Relaxed point defects in Y2GaPd (Imma)

Each is one defect in a periodic cell, named by the atoms that it adds and removes. Nearby atoms may have rearranged, and its site needn't be the most stable one. Unless it was free, the lattice is the bulk crystal's, which may come from another functional.

One interstitial H atom (Ga4HPd4Y8), relaxed in r2SCAN with the lattice free:
17
Lattice="-4.3308 -4.0019 0 4.3208 -3.9907 0 -6.4811 5.9861 10.7319" pbc="T T T"
Ga -0.005 -7.075 0.766
Ga -0.001 -2.916 0.766
Y -2.069 -4.995 1.59
Y -2.257 -1.006 1.59
H -0.003 -4.995 2.636
Y 0.002 -3.088 3.875
Y -4.328 -2.913 3.875
Pd -2.253 -4.994 4.529
Pd -2.074 -1.006 4.529
Pd -4.324 -1.005 6.278
Pd -4.318 2.992 6.31
Y -6.484 0.991 6.817
Y -2.158 0.996 6.811
Y -4.324 -1.005 9.197
Y -4.318 2.992 9.21
Ga -6.484 0.991 9.919
Ga -6.479 4.987 9.875
